Relaxed point defects in YTiNi (P4/nmm)

Each is one defect in a periodic cell, named by the atoms that it adds and removes. Nearby atoms may have rearranged, and its site needn't be the most stable one. Unless it was free, the lattice is the bulk crystal's, which may come from another functional.

One interstitial H atom (HNi12Ti12Y12), relaxed in r2SCAN with the lattice free:
37
Lattice="4.3058 0 6.2398 4.3097 0 -6.2424 8.6155 12.9938 -0.0027" pbc="T T T"
Ni 11.871 11.894 -5.092
H 6.117 3.231 -4.232
Y 5.388 1.027 -3.907
Y 9.704 9.728 -3.924
Y 7.554 3.231 -2.316
Y 7.563 7.564 -2.329
Y 11.852 7.588 -2.337
Y 11.852 11.867 -2.337
Ni 5.404 1.062 -1.166
Ni 5.404 5.399 -1.166
Ni 9.71 9.728 -1.164
Ni 14.017 9.728 -1.16
Ni 9.713 5.384 -1.148
Ti 3.267 1.032 -0.03
Ti 7.555 1.066 -0.003
Ti 5.393 3.231 0.011
Ti 9.708 3.231 0.046
Ti 7.555 5.395 -0.003
Ti 11.882 5.43 -0.033
Ti 5.404 7.571 -0.011
Ti 9.711 7.564 -0.007
Ti 7.56 9.728 0.003
Ti 11.86 9.728 -0.001
Ti 9.711 11.892 -0.007
Ti 14.019 11.884 -0.014
Ni 11.861 7.564 1.15
Ni 11.861 11.891 1.15
Ni 3.257 3.231 1.169
Ni 7.532 3.231 1.161
Ni 7.562 7.562 1.15
Y 5.402 1.067 2.332
Y 5.402 5.395 2.332
Y 9.694 5.435 2.333
Y 9.716 9.728 2.325
Y 7.549 3.231 3.925
Y 11.869 11.891 3.911
Ni 5.403 1.077 5.095

One interstitial O atom (Ni24OTi24Y24), relaxed in r2SCAN with the lattice free:
73
Lattice="0 -8.579 -0.0023 8.6839 8.579 0.0023 -21.7098 -21.4423 18.7583" pbc="T T T"
Ti 7.611 5.377 0.023
Ti 3.27 1.069 0.124
Ni 3.27 -5.237 1.126
Ni 3.27 -1.198 1.121
Ni -1.072 -9.619 1.152
Ni -1.072 -5.363 1.153
O 3.27 1.15 2.241
Y 0.999 -7.48 2.32
Y 1.176 -3.201 2.345
Y 5.363 -3.201 2.345
Y 5.54 1.099 2.323
Y -1.072 -5.274 3.948
Y -1.072 -1.12 3.946
Y 3.27 -0.848 3.897
Y 3.27 3.033 3.909
Ni -3.244 -7.487 5.123
Ni 1.1 -7.487 5.123
Ni -3.227 -3.198 5.089
Ni 1.082 -3.198 5.089
Ti -5.414 -11.775 6.166
Ti -3.248 -9.632 6.248
Ti 1.103 -1.053 6.25
Ti -1.072 -7.488 6.252
Ti -3.247 -5.343 6.253
Ti 1.102 -5.343 6.253
Ti -1.072 -3.197 6.302
Ti -5.414 -7.488 6.37
Ni -5.414 -13.894 7.414
Ni -5.414 -9.66 7.415
Ni -1.072 -9.633 7.42
Ni -1.072 -5.343 7.424
Y -7.614 -16.067 8.597
Y -7.556 -11.777 8.577
Y -3.273 -11.777 8.577
Y -3.215 -7.488 8.6
Y -9.756 -13.9 10.178
Y -9.756 -9.655 10.179
Y -5.414 -9.617 10.181
Y -5.414 -5.36 10.182
Ni -11.93 -16.068 11.348
Ni -11.925 -11.778 11.344
Ni -7.588 -11.778 11.344
Ni -7.583 -7.489 11.351
Ti -14.098 -20.358 12.502
Ti -11.925 -18.216 12.5
Ti -14.098 -16.068 12.518
Ti -9.756 -16.068 12.49
Ti -11.926 -13.92 12.501
Ti -7.587 -13.92 12.501
Ti -9.756 -11.778 12.524
Ti -7.587 -9.637 12.502
Ni -14.098 -22.501 13.653
Ni -14.098 -18.215 13.653
Ni -9.756 -18.21 13.667
Ni -9.756 -13.927 13.666
Y -16.293 -24.647 14.825
Y -16.26 -20.358 14.848
Y -11.937 -20.358 14.848
Y -11.904 -16.068 14.827
Y -18.44 -22.473 16.434
Y -18.44 -18.247 16.44
Y -14.098 -18.194 16.392
Y -14.098 -13.938 16.395
Ni -16.298 -20.358 17.61
Ni -16.251 -16.067 17.565
Ni -11.946 -16.067 17.565
Ni -11.898 -11.779 17.612
Ti -20.653 -26.764 18.687
Ti -18.44 -24.655 18.734
Ti -20.652 -22.526 18.695
Ti -16.229 -22.526 18.695
Ti -14.098 -20.354 18.69
Ti -16.228 -18.185 18.69

One interstitial F atom (FNi24Ti24Y24), relaxed in r2SCAN with the lattice free:
73
Lattice="0 -8.6555 0.0001 8.5953 8.6555 -0.0001 -21.4881 -21.6386 18.8439" pbc="T T T"
Ti 5.391 -1.096 0.023
Ni -1.167 -5.424 1.072
Ni 3.353 3.232 1.072
Ni -1.034 -1.096 1.152
Ni 3.22 -1.096 1.152
Y 1.093 -3.141 2.292
Y 1.093 0.949 2.292
Y 5.391 1.128 2.336
Y 5.391 5.336 2.336
F 1.093 -5.423 2.762
Y -1.102 -9.751 3.948
Y 3.289 -1.096 3.948
Y -0.971 -5.424 3.968
Y 3.157 -5.424 3.968
Ni -3.204 -7.588 5.105
Ni -3.204 -3.26 5.105
Ni 1.093 -3.233 5.156
Ni 1.093 1.041 5.156
Ti -3.204 -5.423 6.249
Ti -5.353 -11.914 6.281
Ti -3.204 -9.751 6.292
Ti -5.353 -7.588 6.281
Ti -1.056 -7.588 6.281
Ti -1.056 -3.259 6.281
Ti 1.093 -1.096 6.286
Ti 1.093 -5.424 6.405
Ni -5.349 -9.751 7.45
Ni -1.06 -1.096 7.45
Ni -5.337 -5.424 7.455
Ni -1.072 -5.424 7.455
Y -7.502 -11.891 8.634
Y -7.502 -7.612 8.634
Y -3.204 -7.574 8.613
Y -3.204 -3.273 8.613
Y -9.642 -14.079 10.216
Y -9.665 -9.751 10.216
Y -5.339 -9.751 10.216
Y -5.363 -5.423 10.216
Ni -11.8 -16.242 11.38
Ni -11.8 -11.916 11.38
Ni -7.502 -11.917 11.388
Ni -7.502 -7.585 11.388
Ti -13.947 -20.57 12.542
Ti -11.8 -18.407 12.547
Ti -13.947 -16.243 12.542
Ti -9.653 -16.243 12.542
Ti -11.8 -14.079 12.548
Ti -9.653 -11.915 12.542
Ti -7.502 -9.751 12.541
Ti -7.502 -14.079 12.55
Ni -13.947 -18.407 13.702
Ni -13.948 -14.079 13.705
Ni -9.651 -14.079 13.705
Ni -9.652 -9.751 13.702
Y -16.097 -20.57 14.867
Y -16.097 -16.243 14.867
Y -11.8 -16.248 14.879
Y -11.8 -11.91 14.879
Y -18.237 -22.734 16.46
Y -18.245 -18.407 16.464
Y -13.949 -18.407 16.464
Y -13.958 -14.079 16.459
Ni -16.097 -20.588 17.633
Ni -11.8 -16.26 17.634
Ni -16.097 -16.226 17.633
Ni -11.8 -11.898 17.634
Ti -20.395 -27.062 18.761
Ti -18.23 -24.875 18.786
Ti -20.395 -22.734 18.751
Ti -18.23 -20.594 18.786
Ti -13.964 -20.594 18.786
Ti -16.097 -18.407 18.777
Ti -13.964 -16.22 18.786

One interstitial N atom (NNi24Ti24Y24), relaxed in r2SCAN with the lattice free:
73
Lattice="8.5781 0 -0.0047 -8.5781 8.6851 0.0047 21.4351 -21.7127 18.7547" pbc="T T T"
Ti -3.212 7.597 0.028
Ti 1.13 3.255 0.116
Ni 3.204 -1.088 1.15
Ni 7.518 -1.088 1.146
Ni 3.333 3.255 1.15
Ni -1.07 3.255 1.168
N 0.906 3.255 2.117
Y 1.047 0.97 2.312
Y 5.357 1.186 2.341
Y -3.221 5.324 2.346
Y 1.047 5.54 2.312
Y 3.288 -1.088 3.94
Y 7.412 -1.088 3.945
Y -0.82 3.255 3.909
Y 2.95 3.255 3.883
Ni 9.643 -3.26 5.135
Ni 5.353 -3.234 5.087
Ni 1.065 1.085 5.14
Ni 5.353 1.058 5.087
Ti 13.927 -5.43 6.149
Ti 11.787 -3.263 6.246
Ti 7.498 -3.26 6.259
Ti 5.351 -1.088 6.308
Ti 9.644 -1.088 6.251
Ti 3.209 1.088 6.25
Ti 7.498 1.084 6.259
Ti 9.645 -5.43 6.39
Ni 7.463 -5.43 7.421
Ni 11.823 -5.43 7.416
Ni 3.21 -1.088 7.426
Ni 7.497 -1.088 7.428
Y 9.644 -7.634 8.603
Y 13.93 -7.568 8.576
Y 5.352 -3.292 8.581
Y 9.644 -3.227 8.603
Y 11.812 -9.773 10.181
Y 16.051 -9.773 10.179
Y 7.517 -5.43 10.185
Y 11.771 -5.43 10.183
Ni 13.932 -11.941 11.344
Ni 18.223 -11.947 11.347
Ni 13.932 -7.604 11.344
Ni 9.645 -7.599 11.352
Ti 13.935 -14.115 12.503
Ti 18.223 -14.115 12.518
Ti 11.793 -11.942 12.503
Ti 16.075 -11.943 12.501
Ti 9.645 -9.773 12.494
Ti 13.933 -9.773 12.525
Ti 11.793 -7.603 12.503
Ti 16.075 -7.603 12.501
Ni 16.078 -14.115 13.654
Ni 20.371 -14.115 13.652
Ni 11.785 -9.773 13.672
Ni 16.085 -9.773 13.664
Y 18.224 -16.311 14.829
Y 22.512 -16.278 14.844
Y 13.934 -11.953 14.849
Y 18.224 -11.919 14.829
Y 20.397 -18.458 16.442
Y 24.638 -18.458 16.421
Y 16.097 -14.115 16.393
Y 20.343 -14.115 16.395
Ni 18.223 -16.275 17.571
Ni 22.515 -16.291 17.595
Ni 18.223 -11.955 17.571
Ni 13.937 -11.939 17.6
Ti 24.682 -20.676 18.693
Ti 28.917 -20.658 18.689
Ti 18.23 -18.458 18.742
Ti 20.339 -16.257 18.693
Ti 16.104 -16.24 18.698
Ti 22.502 -14.115 18.68

One interstitial He atom (HeNi24Ti24Y24), relaxed in r2SCAN with the lattice free:
73
Lattice="8.6299 0 0 8.6299 8.6293 0 -21.5747 -21.5731 18.7796" pbc="T T T"
Ni 3.236 -1.096 1.133
Ni 11.866 3.241 1.132
Ni 7.551 -1.067 1.154
Ni 7.551 3.212 1.154
Y 5.476 1.073 2.295
Y 9.627 1.073 2.295
Y 5.398 5.387 2.312
Y 9.704 5.387 2.312
He 3.236 1.075 3.122
Y 3.236 -1.166 3.949
Y -1.079 -1.09 3.932
Y 7.551 3.235 3.932
Y 11.866 3.312 3.949
Ni 1.097 -3.242 5.09
Ni 5.376 -3.242 5.09
Ni 5.405 1.073 5.111
Ni 9.698 1.073 5.111
Ti -1.079 -3.242 6.246
Ti -3.235 -5.398 6.263
Ti 1.078 -5.398 6.263
Ti 3.236 -3.242 6.295
Ti 1.078 -1.085 6.263
Ti 5.394 -1.085 6.263
Ti 3.236 1.073 6.289
Ti 7.551 1.073 6.273
Ni -5.394 -5.406 7.432
Ni -1.079 -5.395 7.42
Ni -1.079 -1.089 7.42
Ni 3.236 -1.077 7.432
Y -7.554 -7.556 8.594
Y -3.233 -7.556 8.594
Y -3.224 -3.242 8.596
Y 1.067 -3.242 8.596
Y -9.709 -9.71 10.184
Y -5.394 -9.714 10.184
Y -5.394 -5.399 10.184
Y -1.079 -5.402 10.184
Ni -11.866 -11.871 11.353
Ni -7.551 -11.871 11.353
Ni -7.551 -7.556 11.355
Ni -3.237 -7.556 11.355
Ti -11.866 -14.029 12.512
Ti -7.551 -14.029 12.512
Ti -9.709 -11.871 12.508
Ti -5.394 -11.871 12.512
Ti -7.551 -9.713 12.512
Ti -3.236 -9.713 12.512
Ti -5.394 -7.556 12.516
Ti -1.079 -7.556 12.512
Ni -14.024 -14.029 13.671
Ni -9.709 -14.028 13.669
Ni -9.709 -9.714 13.669
Ni -5.394 -9.713 13.671
Y -16.185 -16.186 14.84
Y -11.863 -16.186 14.84
Y -11.867 -11.871 14.84
Y -7.55 -11.871 14.84
Y -18.339 -18.34 16.43
Y -14.024 -18.331 16.427
Y -14.024 -14.041 16.428
Y -9.709 -14.031 16.43
Ni -16.177 -16.186 17.604
Ni -11.871 -16.186 17.604
Ni -11.859 -11.871 17.592
Ni -7.558 -11.871 17.592
Ti -18.339 -20.501 18.735
Ti -14.024 -20.501 18.728
Ti -16.18 -18.342 18.76
Ti -11.867 -18.342 18.76
Ti -14.024 -16.186 18.778
Ti -9.709 -16.186 18.75
Ti -11.867 -14.029 18.76
Ti -7.55 -14.029 18.76

One interstitial C atom (CNi24Ti24Y24), relaxed in r2SCAN with the lattice free:
73
Lattice="0 -8.5562 0 8.697 8.5562 0 -21.7426 -21.3906 18.8044" pbc="T T T"
Ti 7.607 5.355 0.03
Ni -1.09 -9.606 1.138
Ni -1.09 -5.352 1.138
Ni 3.259 -0.966 1.177
Ni 3.259 3.121 1.177
C 3.259 1.077 2.06
Y 0.89 -7.479 2.302
Y 1.224 -3.201 2.33
Y 5.293 -3.201 2.33
Y 5.627 1.077 2.302
Y -1.09 -5.221 3.942
Y -1.09 -1.181 3.942
Y 3.259 -0.739 3.897
Y 3.259 2.893 3.897
Ni -3.229 -3.201 5.087
Ni 1.049 -3.201 5.087
Ni -3.264 -7.479 5.158
Ni 1.084 -7.479 5.158
Ti -5.438 -11.757 6.152
Ti -1.09 -7.479 6.25
Ti -3.263 -9.619 6.267
Ti -3.263 -5.339 6.267
Ti 1.084 -5.339 6.267
Ti -1.09 -3.201 6.327
Ti 1.084 -1.063 6.267
Ti -5.438 -7.479 6.441
Ni -5.438 -13.849 7.436
Ni -5.438 -9.665 7.436
Ni -1.09 -9.618 7.438
Ni -1.09 -5.34 7.438
Y -7.654 -16.035 8.621
Y -7.573 -11.757 8.592
Y -3.304 -11.757 8.592
Y -3.223 -7.479 8.621
Y -9.787 -13.866 10.2
Y -9.787 -9.648 10.2
Y -5.438 -9.595 10.2
Y -5.438 -5.363 10.2
Ni -11.959 -20.313 11.362
Ni -11.965 -16.035 11.369
Ni -7.609 -16.035 11.369
Ni -7.615 -11.757 11.362
Ti -14.135 -20.313 12.52
Ti -11.961 -18.177 12.521
Ti -14.136 -16.035 12.544
Ti -9.787 -16.035 12.517
Ti -11.961 -13.893 12.521
Ti -7.613 -13.893 12.521
Ti -9.787 -11.757 12.545
Ti -7.613 -9.621 12.521
Ni -14.135 -22.452 13.68
Ni -14.136 -18.175 13.68
Ni -9.787 -18.165 13.688
Ni -9.787 -13.905 13.688
Y -16.33 -24.591 14.859
Y -16.305 -20.313 14.866
Y -11.966 -20.313 14.866
Y -11.941 -16.035 14.859
Y -18.484 -26.728 16.448
Y -18.484 -22.455 16.448
Y -14.136 -18.144 16.427
Y -14.136 -13.927 16.427
Ni -16.315 -24.591 17.625
Ni -16.288 -20.313 17.591
Ni -11.983 -20.313 17.591
Ni -11.956 -16.035 17.625
Ti -20.684 -26.712 18.743
Ti -20.684 -22.471 18.743
Ti -16.284 -22.471 18.743
Ti -14.136 -20.313 18.691
Ti -16.284 -18.156 18.743
Ti -18.484 -24.591 18.787
Ti -18.484 -20.313 18.772

One interstitial Zn atom (Ni24Ti24Y24Zn), relaxed in r2SCAN with the lattice free:
73
Lattice="8.6775 0 0 8.6775 8.6775 0 -21.6938 -21.6938 18.6822" pbc="T T T"
Ti 5.442 3.264 0.053
Ti 9.781 3.264 0.135
Ni -1.057 -1.074 1.082
Ni 3.264 -1.075 1.082
Ni 7.651 3.264 1.226
Ni 11.911 3.264 1.226
Y 1.102 0.758 2.209
Y 5.444 1.001 2.244
Y 14.118 5.527 2.244
Y 9.783 5.77 2.209
Zn 9.781 3.264 3.092
Y 3.367 -1.073 3.941
Y 7.518 -1.077 3.941
Y 3.61 3.262 3.975
Y 7.275 3.266 3.975
Ni 1.104 -3.283 4.958
Ni 9.781 1.134 4.958
Ni -3.235 -3.253 5.103
Ni 5.442 1.104 5.103
Ti 1.104 -5.414 6.05
Ti 1.104 -1.075 6.132
Ti -1.061 -3.239 6.241
Ti 3.268 -3.239 6.239
Ti 3.268 1.09 6.241
Ti 7.617 1.09 6.239
Ti 5.442 -1.075 6.269
Ti -3.235 -5.414 6.41
Ni -1.017 -5.414 7.365
Ni 3.224 -5.413 7.365
Ni -1.036 -1.074 7.351
Ni 3.243 -1.075 7.351
Y 1.102 -7.556 8.507
Y 1.105 -3.271 8.507
Y -3.233 -7.632 8.584
Y 5.44 -3.196 8.584
Y -9.713 -9.754 10.114
Y -5.434 -9.751 10.114
Y -5.384 -5.415 10.114
Y -1.086 -5.412 10.114
Ni -11.912 -11.918 11.305
Ni -7.574 -11.917 11.277
Ni -7.573 -7.587 11.277
Ni -3.235 -7.586 11.305
Ti -11.913 -14.091 12.433
Ti -7.574 -14.091 12.434
Ti -9.739 -11.917 12.435
Ti -5.409 -11.917 12.432
Ti -7.574 -9.752 12.433
Ti -3.235 -9.752 12.433
Ti -5.409 -7.587 12.435
Ti -1.061 -7.587 12.432
Ni -14.085 -14.091 13.561
Ni -9.74 -14.091 13.561
Ni -9.739 -9.752 13.59
Ni -5.409 -9.753 13.59
Y -16.253 -16.29 14.753
Y -11.911 -16.24 14.752
Y -11.914 -11.942 14.752
Y -7.572 -11.892 14.753
Y -9.695 -14.089 16.283
Y -5.453 -14.093 16.283
Y -14.055 -18.428 16.36
Y -9.77 -18.431 16.36
Ni -16.251 -16.29 17.515
Ni -11.913 -16.31 17.502
Ni -7.574 -11.892 17.515
Ni -3.235 -11.873 17.502
Ti -11.913 -14.091 18.456
Ti -18.416 -20.594 18.628
Ti -14.087 -20.594 18.625
Ti -14.087 -16.266 18.628
Ti -9.738 -16.265 18.625
Ti -7.574 -14.091 18.598

One interstitial P atom (Ni24PTi24Y24), relaxed in r2SCAN with the lattice free:
73
Lattice="0.0001 -8.5813 0 8.7166 8.5813 0 -21.7915 -21.4534 18.8714" pbc="T T T"
Ti 3.286 -3.206 0.011
Ni -1.072 -9.591 1.1
Ni -1.072 -5.403 1.1
Ni 3.286 -1.041 1.137
Ni 3.286 3.209 1.137
P -1.072 -7.497 2.04
Y 0.967 -3.206 2.32
Y 5.605 5.375 2.32
Y 1.504 1.084 2.392
Y 5.068 1.084 2.392
Y -1.072 -9.455 4.006
Y -1.072 -5.539 4.006
Y 3.286 -5.147 3.997
Y 3.286 -1.265 3.997
Ni -3.275 -11.788 5.134
Ni 1.13 -3.206 5.134
Ni -3.245 -7.497 5.194
Ni 1.1 -7.497 5.194
Ti -5.431 -7.497 6.225
Ti -1.072 -3.206 6.248
Ti -3.257 -9.646 6.321
Ti -3.257 -5.348 6.321
Ti 1.112 -5.348 6.321
Ti 1.112 -1.065 6.321
Ti -5.431 -11.788 6.4
Ti -1.072 -7.497 6.458
Ni -5.431 -9.631 7.47
Ni -5.431 -5.362 7.47
Ni -1.072 -5.318 7.477
Ni -1.073 -1.094 7.477
Y -7.645 -11.788 8.65
Y -7.565 -7.497 8.649
Y -3.296 -7.497 8.649
Y -3.217 -3.206 8.65
Y -9.789 -18.203 10.233
Y -9.789 -13.954 10.233
Y -5.431 -13.912 10.233
Y -5.431 -9.664 10.233
Ni -11.966 -16.078 11.403
Ni -11.964 -11.788 11.403
Ni -7.614 -11.788 11.403
Ni -7.612 -7.497 11.403
Ti -14.147 -20.369 12.55
Ti -11.967 -18.225 12.551
Ti -14.147 -16.078 12.565
Ti -9.789 -16.078 12.559
Ti -11.967 -13.932 12.551
Ti -7.611 -13.932 12.551
Ti -9.789 -11.788 12.565
Ti -7.611 -9.643 12.551
Ni -14.147 -18.22 13.698
Ni -9.789 -18.217 13.714
Ni -14.147 -13.937 13.698
Ni -9.789 -13.939 13.714
Y -16.354 -24.66 14.884
Y -16.291 -20.369 14.891
Y -12.004 -20.369 14.891
Y -11.941 -16.078 14.884
Y -14.147 -18.139 16.44
Y -14.147 -14.018 16.44
Y -18.506 -22.518 16.475
Y -18.506 -18.219 16.475
Ni -16.365 -20.369 17.584
Ni -11.929 -11.788 17.584
Ni -16.328 -16.078 17.67
Ni -11.967 -16.078 17.67
Ti -14.147 -20.369 18.505
Ti -18.506 -20.369 18.719
Ti -20.67 -26.795 18.796
Ti -20.67 -22.525 18.796
Ti -16.341 -22.525 18.796
Ti -16.341 -18.213 18.796
Ti -14.147 -16.078 18.82
